Relaxed crystal structures

MgMnSe2 (Pnnm), relaxed in r2SCAN:
{"group": "Pnnm", "cell": {"a": 6.37, "b": 6.64, "c": 3.838}, "sites": [["Mn", "2a", 0, 0, 0], ["Mg", "2d", 0, 0.5, 0.5], ["Se", "4g", 0.2511, 0.3332, 0]]}

MgMnS2 (Pnnm), relaxed in r2SCAN:
{"group": "Pnnm", "cell": {"a": 6.123, "b": 6.289, "c": 3.64}, "sites": [["Mn", "2a", 0, 0, 0], ["Mg", "2d", 0, 0.5, 0.5], ["S", "4g", 0.25, 0.3325, 0]]}

MgMnS2 (Pbcn), relaxed in r2SCAN:
{"group": "Pbcn", "cell": {"a": 6.122, "b": 7.267, "c": 6.297}, "sites": [["Mn", "4c", 0, 0.1282, 0.25], ["Mg", "4c", 0, 0.6258, 0.25], ["S", "8d", 0.2503, 0.3752, 0.4163]]}

MgMnS2 (P2221), relaxed in r2SCAN:
{"group": "P222_1", "cell": {"a": 7.271, "b": 6.296, "c": 6.116}, "sites": [["Mn", "2a", -0.0033, 0, 0], ["Mn", "2b", 0.2486, 0.5, 0], ["Mg", "2a", 0.499, 0, 0], ["Mg", "2b", 0.7498, 0.5, 0], ["S", "2c", 0, 0.3327, 0.25], ["S", "2d", 0.5, 0.3338, 0.25], ["S", "4e", 0.2492, 0.8332, 0.2496]]}

MgMnSe2 (P2221), relaxed in r2SCAN:
{"group": "P222_1", "cell": {"a": 7.673, "b": 6.638, "c": 6.366}, "sites": [["Mn", "2a", -0.0023, 0, 0], ["Mn", "2b", 0.2487, 0.5, 0], ["Mg", "2a", 0.4997, 0, 0], ["Mg", "2b", 0.7499, 0.5, 0], ["Se", "2c", 0, 0.3322, 0.25], ["Se", "2d", 0.5, 0.3342, 0.25], ["Se", "4e", 0.2485, 0.8332, 0.2489]]}

MgMnS2 (C2/c), relaxed in r2SCAN:
{"group": "C2/c", "cell": {"a": 7.27, "b": 12.597, "c": 6.116, "beta": 89.99}, "sites": [["Mn", "4a", 0, 0, 0], ["Mn", "4c", 0.25, 0.25, 0], ["Mg", "4b", 0, 0.5, 0], ["Mg", "4d", 0.25, 0.25, 0.5], ["S", "4e", 0, 0.1665, 0.25], ["S", "4e", 0, 0.6668, 0.25], ["S", "8f", 0.2506, 0.4166, 0.2501]]}
